Relaxed surfaces of BaCaAg4 (P6/mmm)

Miller indices refer to the conventional cell with roughly a = 4.9 Å, c = 8.0 Å. A slab's termination, or an adsorbate's site, needn't be the most stable one. Unless it was free, the lattice is the bulk crystal's, which may come from another functional.

A (10-12) slab (12 Ag, 3 Ba and 3 Ca atoms), relaxed in RPBE:
18
Lattice="4.9348 0 0 0 11.8191 0 0 0 23.2309" pbc="T T F"
Ag 2.467 3.042 8.151
Ag 0 9.441 8.567
Ba 0 5.609 8.769
Ca 2.467 11.478 8.785
Ag 0 1.88 8.87
Ag 2.467 8.266 9.33
Ag 0 11.651 10.848
Ag 2.467 6.223 11.294
Ba 2.467 2.547 11.615
Ca 0 8.457 11.615
Ag 2.467 10.69 11.937
Ag 0 5.263 12.383
Ag 2.467 8.647 13.901
Ag 0 3.214 14.361
Ca 2.467 5.436 14.446
Ba 0 11.305 14.461
Ag 0 7.473 14.663
Ag 2.467 2.053 15.08

A (10-12) slab with S added as an adsorbate (24 Ag, 6 Ba, 6 Ca and 1 S atoms), relaxed in RPBE with the first 20 atoms held:
37
Lattice="9.8695 0 0 0 11.8191 0 0 0 23.2309" pbc="T T F"
Ag 2.467 3.042 6.901
Ag 7.402 3.042 6.901
Ag 0 9.441 7.317
Ag 4.935 9.441 7.317
Ba 0 5.609 7.519
Ba 4.935 5.609 7.519
Ca 2.467 11.478 7.535
Ca 7.402 11.478 7.535
Ag 0 1.88 7.62
Ag 4.935 1.88 7.62
Ag 2.467 8.266 8.08
Ag 7.402 8.266 8.08
Ag 0 11.651 9.598
Ag 4.935 11.651 9.598
Ag 2.467 6.223 10.044
Ag 7.402 6.223 10.044
Ba 2.467 2.547 10.365
Ba 7.402 2.547 10.365
Ca 0 8.457 10.365
Ca 4.935 8.457 10.365
Ag 7.402 10.649 10.67
Ag 2.467 10.711 10.74
Ag -0.001 5.256 11.108
Ag 4.935 5.256 11.108
Ag 7.402 8.469 12.478
Ag 2.467 8.575 12.609
Ag 4.964 3.204 13.056
Ag 9.84 3.204 13.056
Ca 7.402 5.334 13.232
Ca 2.467 5.365 13.225
Ag 0.007 7.362 13.344
Ag 4.928 7.362 13.344
Ba 5.067 11.195 13.536
Ba 9.737 11.195 13.536
Ag 2.467 2.082 13.775
Ag 7.402 2.146 13.993
S 7.402 11.781 15.169

A (10-12) slab with S added as an adsorbate (24 Ag, 6 Ba, 6 Ca and 1 S atoms), relaxed in RPBE with the first 20 atoms held:
37
Lattice="9.8695 0 0 0 11.8191 0 0 0 23.2309" pbc="T T F"
Ag 2.467 3.042 6.901
Ag 7.402 3.042 6.901
Ag 0 9.441 7.317
Ag 4.935 9.441 7.317
Ba 0 5.609 7.519
Ba 4.935 5.609 7.519
Ca 2.467 11.478 7.535
Ca 7.402 11.478 7.535
Ag 0 1.88 7.62
Ag 4.935 1.88 7.62
Ag 2.467 8.266 8.08
Ag 7.402 8.266 8.08
Ag 0 11.651 9.598
Ag 4.935 11.651 9.598
Ag 2.467 6.223 10.044
Ag 7.402 6.223 10.044
Ba 2.467 2.547 10.365
Ba 7.402 2.547 10.365
Ca 0 8.457 10.365
Ca 4.935 8.457 10.365
Ag 2.469 10.708 10.668
Ag 7.4 10.708 10.668
Ag 0 5.161 11.009
Ag 4.935 5.313 11.236
Ag 2.483 8.643 12.571
Ag 7.387 8.643 12.571
Ag 0 3.144 13.091
Ag 4.935 3.227 13.142
Ba 0 11.319 13.178
Ba 4.935 11.278 13.241
Ag 4.935 7.412 13.347
Ca 2.296 5.415 13.415
Ca 7.573 5.415 13.415
Ag 0 7.684 13.491
Ag 2.488 1.983 13.779
Ag 7.382 1.983 13.779
S 0 5.509 14.822

A (10-12) slab (24 Ag, 6 Ba and 6 Ca atoms), relaxed in RPBE with the first 20 atoms held:
36
Lattice="9.8695 0 0 0 11.8191 0 0 0 23.2309" pbc="T T F"
Ag 2.467 3.042 6.901
Ag 7.402 3.042 6.901
Ag 0 9.441 7.317
Ag 4.935 9.441 7.317
Ba 0 5.609 7.519
Ba 4.935 5.609 7.519
Ca 2.467 11.478 7.535
Ca 7.402 11.478 7.535
Ag 0 1.88 7.62
Ag 4.935 1.88 7.62
Ag 2.467 8.266 8.08
Ag 7.402 8.266 8.08
Ag 0 11.651 9.598
Ag 4.935 11.651 9.598
Ag 2.467 6.223 10.044
Ag 7.402 6.223 10.044
Ba 2.467 2.547 10.365
Ba 7.402 2.547 10.365
Ca 0 8.457 10.365
Ca 4.935 8.457 10.365
Ag 2.467 10.689 10.704
Ag 7.402 10.682 10.695
Ag 0 5.26 11.147
Ag 4.935 5.26 11.147
Ag 2.467 8.629 12.642
Ag 7.402 8.62 12.63
Ag -0.001 3.191 13.1
Ag 4.935 3.191 13.1
Ca 2.467 5.403 13.207
Ca 7.402 5.403 13.208
Ba 4.937 11.29 13.216
Ba 9.867 11.29 13.216
Ag 0 7.432 13.393
Ag 4.934 7.432 13.393
Ag 2.467 2.034 13.821
Ag 7.402 2.039 13.835
